Relaxed surfaces of PbSb2O6 (P-31m)

Miller indices refer to the conventional cell with roughly a = 5.3 Å, c = 5.4 Å. A slab's termination, or an adsorbate's site, needn't be the most stable one. Unless it was free, the lattice is the bulk crystal's, which may come from another functional.

A (0001) slab with H added as an adsorbate (1 H, 24 O, 4 Pb and 8 Sb atoms), relaxed in r2SCAN with the first 25 atoms held:
37
Lattice="5.3178 0 0 0 9.2107 0 0 0 25.2384" pbc="T T F"
Pb 0.016 0 6.369
O 1.605 2.747 7.517
O 1.605 6.463 7.517
O 1.952 0 7.566
O 4.326 1.633 7.599
O 4.678 4.605 7.57
O 4.326 7.578 7.599
Sb 0.015 3.096 8.631
Sb 0.015 6.115 8.631
Sb 2.622 1.558 8.693
Sb 2.622 7.652 8.693
O 3.673 2.87 9.729
O 3.673 6.341 9.729
O 3.244 0 9.757
O 0.986 1.768 9.807
O 0.684 4.605 9.772
O 0.986 7.442 9.807
Pb 2.629 4.605 11.34
Pb 0.03 0 11.398
O 1.673 2.837 12.931
O 1.673 6.374 12.931
O 1.974 0 12.966
O 4.303 1.736 13.009
O 4.733 4.605 12.981
O 4.303 7.475 13.009
Sb 2.627 1.559 14.069
Sb 0.029 3.058 14.056
Sb 0.029 6.153 14.057
Sb 2.627 7.65 14.072
O 1.004 1.771 15.204
O 3.641 2.987 15.164
O 0.746 4.603 15.184
O 3.643 6.219 15.167
O 1.003 7.435 15.209
O 3.422 0.01 15.276
H 4.399 0.013 15.368
Pb 2.658 4.603 16.433

A (0001) slab with H added as an adsorbate (1 H, 24 O, 4 Pb and 8 Sb atoms, net moment 1 μB), relaxed in r2SCAN with the first 25 atoms held:
37
Lattice="5.3178 0 0 0 9.2107 0 0 0 25.2384" pbc="T T F"
Pb 0.016 0 6.369
O 1.605 2.747 7.517
O 1.605 6.463 7.517
O 1.952 0 7.566
O 4.326 1.633 7.599
O 4.678 4.605 7.57
O 4.326 7.578 7.599
Sb 0.015 3.096 8.631
Sb 0.015 6.115 8.631
Sb 2.622 1.558 8.693
Sb 2.622 7.652 8.693
O 3.673 2.87 9.729
O 3.673 6.341 9.729
O 3.244 0 9.757
O 0.986 1.768 9.807
O 0.684 4.605 9.772
O 0.986 7.442 9.807
Pb 2.629 4.605 11.34
Pb 0.03 0 11.398
O 1.673 2.837 12.931
O 1.673 6.374 12.931
O 1.974 0 12.966
O 4.303 1.736 13.009
O 4.733 4.605 12.981
O 4.303 7.475 13.009
Sb 0.026 3.062 14.042
Sb 0.01 6.145 14.046
Sb 2.627 1.542 14.06
Sb 2.61 7.626 14.156
O 3.62 3.023 15.09
O 0.753 4.562 15.15
O 1.001 1.767 15.17
O 3.652 6.064 15.156
O 0.916 7.329 15.279
O 3.44 0.351 15.444
H 4.413 0.411 15.446
Pb 2.639 4.553 16.422

A (0001) slab with H added as an adsorbate (1 H, 24 O, 4 Pb and 8 Sb atoms, net moment 1 μB), relaxed in r2SCAN with the first 25 atoms held:
37
Lattice="5.3178 0 0 0 9.2107 0 0 0 25.2384" pbc="T T F"
Pb 0.016 0 6.369
O 1.605 2.747 7.517
O 1.605 6.463 7.517
O 1.952 0 7.566
O 4.326 1.633 7.599
O 4.678 4.605 7.57
O 4.326 7.578 7.599
Sb 0.015 3.096 8.631
Sb 0.015 6.115 8.631
Sb 2.622 1.558 8.693
Sb 2.622 7.652 8.693
O 3.673 2.87 9.729
O 3.673 6.341 9.729
O 3.244 0 9.757
O 0.986 1.768 9.807
O 0.684 4.605 9.772
O 0.986 7.442 9.807
Pb 2.629 4.605 11.34
Pb 0.03 0 11.398
O 1.673 2.837 12.931
O 1.673 6.374 12.931
O 1.974 0 12.966
O 4.303 1.736 13.009
O 4.733 4.605 12.981
O 4.303 7.475 13.009
Sb 0.029 3.015 14.021
Sb 0.029 6.196 14.021
Sb 2.643 1.514 14.129
Sb 2.643 7.697 14.129
O 3.306 0 15.177
O 1.031 1.83 15.204
O 3.692 2.968 15.158
O 0.795 4.605 15.153
O 3.692 6.243 15.158
O 1.032 7.381 15.204
H 0.476 4.605 16.091
Pb 3.295 4.605 16.789

A (0001) slab with H added as an adsorbate (1 H, 24 O, 4 Pb and 8 Sb atoms, net moment 1 μB), relaxed in r2SCAN with the first 25 atoms held:
37
Lattice="5.3178 0 0 0 9.2107 0 0 0 25.2384" pbc="T T F"
Pb 0.016 0 6.369
O 1.605 2.747 7.517
O 1.605 6.463 7.517
O 1.952 0 7.566
O 4.326 1.633 7.599
O 4.678 4.605 7.57
O 4.326 7.578 7.599
Sb 0.015 3.096 8.631
Sb 0.015 6.115 8.631
Sb 2.622 1.558 8.693
Sb 2.622 7.652 8.693
O 3.673 2.87 9.729
O 3.673 6.341 9.729
O 3.244 0 9.757
O 0.986 1.768 9.807
O 0.684 4.605 9.772
O 0.986 7.442 9.807
Pb 2.629 4.605 11.34
Pb 0.03 0 11.398
O 1.673 2.837 12.931
O 1.673 6.374 12.931
O 1.974 0 12.966
O 4.303 1.736 13.009
O 4.733 4.605 12.981
O 4.303 7.475 13.009
Sb 2.667 1.496 14.068
Sb 5.309 3.084 14.084
Sb 0.042 6.187 14.058
Sb 2.66 7.701 14.09
O 3.64 6.264 15.144
O 3.417 9.2 15.102
O 3.411 2.975 15.182
O 1.018 7.51 15.161
O 1.082 1.433 15.345
O 0.726 4.766 15.291
H 0.645 0.559 15.366
Pb 2.647 4.682 16.442

A (0001) slab (24 O, 4 Pb and 8 Sb atoms), relaxed in r2SCAN with the first 25 atoms held:
36
Lattice="5.3178 0 0 0 9.2107 0 0 0 25.2384" pbc="T T F"
Pb 0.016 0 6.369
O 1.605 2.747 7.517
O 1.605 6.463 7.517
O 1.952 0 7.566
O 4.326 1.633 7.599
O 4.678 4.605 7.57
O 4.326 7.578 7.599
Sb 0.015 3.096 8.631
Sb 0.015 6.115 8.631
Sb 2.622 1.558 8.693
Sb 2.622 7.652 8.693
O 3.673 2.87 9.729
O 3.673 6.341 9.729
O 3.244 0 9.757
O 0.986 1.768 9.807
O 0.684 4.605 9.772
O 0.986 7.442 9.807
Pb 2.629 4.605 11.34
Pb 0.03 0 11.398
O 1.673 2.837 12.931
O 1.673 6.374 12.931
O 1.974 0 12.966
O 4.303 1.736 13.009
O 4.733 4.605 12.981
O 4.303 7.475 13.009
Sb 0.037 3.047 14.045
Sb 0.036 6.164 14.045
Sb 2.644 1.51 14.107
Sb 2.643 7.701 14.107
O 3.651 2.972 15.14
O 3.652 6.239 15.14
O 3.297 0 15.169
O 1.053 1.857 15.22
O 0.706 4.605 15.173
O 1.055 7.35 15.222
Pb 2.642 4.606 16.367

A (0001) slab (24 O, 4 Pb and 8 Sb atoms), relaxed in HSE06+D4 with the first 25 atoms held:
36
Lattice="5.3178 0 0 0 9.2107 0 0 0 25.2384" pbc="T T F"
Pb 0.016 0 6.369
O 1.605 2.747 7.517
O 1.605 6.463 7.517
O 1.952 0 7.566
O 4.326 1.633 7.599
O 4.678 4.605 7.57
O 4.326 7.578 7.599
Sb 0.015 3.096 8.631
Sb 0.015 6.115 8.631
Sb 2.622 1.558 8.693
Sb 2.622 7.652 8.693
O 3.673 2.87 9.729
O 3.673 6.341 9.729
O 3.244 0 9.757
O 0.986 1.768 9.807
O 0.684 4.605 9.772
O 0.986 7.442 9.807
Pb 2.629 4.605 11.34
Pb 0.03 0 11.398
O 1.673 2.837 12.931
O 1.673 6.374 12.931
O 1.974 0 12.966
O 4.303 1.736 13.009
O 4.733 4.605 12.981
O 4.303 7.475 13.009
Sb 0.036 3.047 14.03
Sb 0.036 6.164 14.03
Sb 2.644 1.51 14.092
Sb 2.644 7.701 14.092
O 3.29 0 15.143
O 3.653 2.971 15.112
O 0.707 4.605 15.142
O 3.653 6.24 15.112
O 1.057 1.864 15.194
O 1.057 7.347 15.194
Pb 2.643 4.605 16.329

A (0001) slab with H added as an adsorbate (1 H, 24 O, 4 Pb and 8 Sb atoms, net moment 1 μB), relaxed in HSE06+D4 with the first 25 atoms held:
37
Lattice="5.3178 0 0 0 9.2107 0 0 0 25.2384" pbc="T T F"
Pb 0.016 0 6.369
O 1.605 2.747 7.517
O 1.605 6.463 7.517
O 1.952 0 7.566
O 4.326 1.633 7.599
O 4.678 4.605 7.57
O 4.326 7.578 7.599
Sb 0.015 3.096 8.631
Sb 0.015 6.115 8.631
Sb 2.622 1.558 8.693
Sb 2.622 7.652 8.693
O 3.673 2.87 9.729
O 3.673 6.341 9.729
O 3.244 0 9.757
O 0.986 1.768 9.807
O 0.684 4.605 9.772
O 0.986 7.442 9.807
Pb 2.629 4.605 11.34
Pb 0.03 0 11.398
O 1.673 2.837 12.931
O 1.673 6.374 12.931
O 1.974 0 12.966
O 4.303 1.736 13.009
O 4.733 4.605 12.981
O 4.303 7.475 13.009
Sb 0.042 6.188 14.042
Sb 2.669 1.494 14.053
Sb 5.311 3.084 14.065
Sb 2.659 7.701 14.074
O 3.639 6.265 15.116
O 1.021 7.509 15.132
O 3.404 9.197 15.08
O 3.417 2.971 15.152
O 1.085 1.44 15.307
O 0.73 4.769 15.257
H 0.672 0.559 15.361
Pb 2.648 4.678 16.398
